Relaxed structures: Zr2CO

Hydrostatic pressure was applied to Zr2CO. The atoms and the lattice relaxed at each pressure.

Zr2CO (R-3m), relaxed in r2SCAN (our DFT code):
{"group": "R-3m", "cell": {"a": 3.282, "c": 16.287}, "sites": [["C", "3a", 0, 0, 0], ["O", "3b", 0, 0, 0.5], ["Zr", "6c", 0, 0, 0.2568]]}

Zr2CO (R-3m), relaxed in MS0 (VASP):
{"group": "R-3m", "cell": {"a": 3.279, "c": 16.301}, "sites": [["C", "3a", 0, 0, 0], ["O", "3b", 0, 0, 0.5], ["Zr", "6c", 0, 0, 0.2572]]}

Zr2CO (R-3m), relaxed in r2SCAN+rVV10 (our DFT code):
{"group": "R-3m", "cell": {"a": 3.276, "c": 16.232}, "sites": [["C", "3a", 0, 0, 0], ["O", "3b", 0, 0, 0.5], ["Zr", "6c", 0, 0, 0.2565]]}

Zr2CO (R-3m), relaxed in HSE06 (our DFT code):
{"group": "R-3m", "cell": {"a": 3.265, "c": 16.227}, "sites": [["C", "3a", 0, 0, 0], ["O", "3b", 0, 0, 0.5], ["Zr", "6c", 0, 0, 0.2569]]}

Zr2CO (R-3m), at 2 GPa, relaxed in r2SCAN (our DFT code):
{"group": "R-3m", "cell": {"a": 3.272, "c": 16.231}, "sites": [["C", "3a", 0, 0, 0], ["O", "3b", 0, 0, 0.5], ["Zr", "6c", 0, 0, 0.2566]]}

Zr2CO (R-3m), at 2 GPa, relaxed in PBEsol (our DFT code):
{"group": "R-3m", "cell": {"a": 3.249, "c": 16.048}, "sites": [["C", "3a", 0, 0, 0], ["O", "3b", 0, 0, 0.5], ["Zr", "6c", 0, 0, 0.2557]]}

Zr2CO (R-3m), at 2 GPa, relaxed in LDA (Quantum ESPRESSO):
{"group": "R-3m", "cell": {"a": 3.229, "c": 15.91}, "sites": [["C", "3a", 0, 0, 0], ["O", "3b", 0, 0, 0.5], ["Zr", "6c", 0, 0, 0.2553]]}

Zr2CO (R-3m), at 2 GPa, relaxed in MS0 (VASP):
{"group": "R-3m", "cell": {"a": 3.27, "c": 16.242}, "sites": [["C", "3a", 0, 0, 0], ["O", "3b", 0, 0, 0.5], ["Zr", "6c", 0, 0, 0.257]]}

Zr2CO (R-3m), at 2 GPa, relaxed in r2SCAN+rVV10 (our DFT code):
{"group": "R-3m", "cell": {"a": 3.266, "c": 16.176}, "sites": [["C", "3a", 0, 0, 0], ["O", "3b", 0, 0, 0.5], ["Zr", "6c", 0, 0, 0.2564]]}

Zr2CO (R-3m), at 2 GPa, relaxed in HSE06 (our DFT code):
{"group": "R-3m", "cell": {"a": 3.256, "c": 16.165}, "sites": [["C", "3a", 0, 0, 0], ["O", "3b", 0, 0, 0.5], ["Zr", "6c", 0, 0, 0.2567]]}

Zr2CO (R-3m), at 4 GPa, relaxed in r2SCAN (our DFT code):
{"group": "R-3m", "cell": {"a": 3.263, "c": 16.175}, "sites": [["C", "3a", 0, 0, 0], ["O", "3b", 0, 0, 0.5], ["Zr", "6c", 0, 0, 0.2565]]}

Zr2CO (R-3m), at 4 GPa, relaxed in PBEsol (our DFT code):
{"group": "R-3m", "cell": {"a": 3.241, "c": 15.992}, "sites": [["C", "3a", 0, 0, 0], ["O", "3b", 0, 0, 0.5], ["Zr", "6c", 0, 0, 0.2556]]}

Zr2CO (R-3m), at 4 GPa, relaxed in LDA (Quantum ESPRESSO):
{"group": "R-3m", "cell": {"a": 3.221, "c": 15.859}, "sites": [["C", "3a", 0, 0, 0], ["O", "3b", 0, 0, 0.5], ["Zr", "6c", 0, 0, 0.2551]]}

Zr2CO (R-3m), at 4 GPa, relaxed in MS0 (VASP):
{"group": "R-3m", "cell": {"a": 3.261, "c": 16.186}, "sites": [["C", "3a", 0, 0, 0], ["O", "3b", 0, 0, 0.5], ["Zr", "6c", 0, 0, 0.2568]]}

Zr2CO (R-3m), at 4 GPa, relaxed in r2SCAN+rVV10 (our DFT code):
{"group": "R-3m", "cell": {"a": 3.257, "c": 16.121}, "sites": [["C", "3a", 0, 0, 0], ["O", "3b", 0, 0, 0.5], ["Zr", "6c", 0, 0, 0.2562]]}

Zr2CO (R-3m), at 4 GPa, relaxed in HSE06 (our DFT code):
{"group": "R-3m", "cell": {"a": 3.248, "c": 16.103}, "sites": [["C", "3a", 0, 0, 0], ["O", "3b", 0, 0, 0.5], ["Zr", "6c", 0, 0, 0.2565]]}

Zr2CO (R-3m), at 6 GPa, relaxed in r2SCAN (our DFT code):
{"group": "R-3m", "cell": {"a": 3.254, "c": 16.121}, "sites": [["C", "3a", 0, 0, 0], ["O", "3b", 0, 0, 0.5], ["Zr", "6c", 0, 0, 0.2563]]}

Zr2CO (R-3m), at 6 GPa, relaxed in PBEsol (our DFT code):
{"group": "R-3m", "cell": {"a": 3.232, "c": 15.939}, "sites": [["C", "3a", 0, 0, 0], ["O", "3b", 0, 0, 0.5], ["Zr", "6c", 0, 0, 0.2554]]}

Zr2CO (R-3m), at 6 GPa, relaxed in LDA (Quantum ESPRESSO):
{"group": "R-3m", "cell": {"a": 3.213, "c": 15.809}, "sites": [["C", "3a", 0, 0, 0], ["O", "3b", 0, 0, 0.5], ["Zr", "6c", 0, 0, 0.255]]}

Zr2CO (R-3m), at 6 GPa, relaxed in MS0 (VASP):
{"group": "R-3m", "cell": {"a": 3.252, "c": 16.132}, "sites": [["C", "3a", 0, 0, 0], ["O", "3b", 0, 0, 0.5], ["Zr", "6c", 0, 0, 0.2567]]}

Zr2CO (R-3m), at 6 GPa, relaxed in r2SCAN+rVV10 (our DFT code):
{"group": "R-3m", "cell": {"a": 3.249, "c": 16.068}, "sites": [["C", "3a", 0, 0, 0], ["O", "3b", 0, 0, 0.5], ["Zr", "6c", 0, 0, 0.256]]}

Zr2CO (R-3m), at 6 GPa, relaxed in HSE06 (our DFT code):
{"group": "R-3m", "cell": {"a": 3.24, "c": 16.045}, "sites": [["C", "3a", 0, 0, 0], ["O", "3b", 0, 0, 0.5], ["Zr", "6c", 0, 0, 0.2562]]}
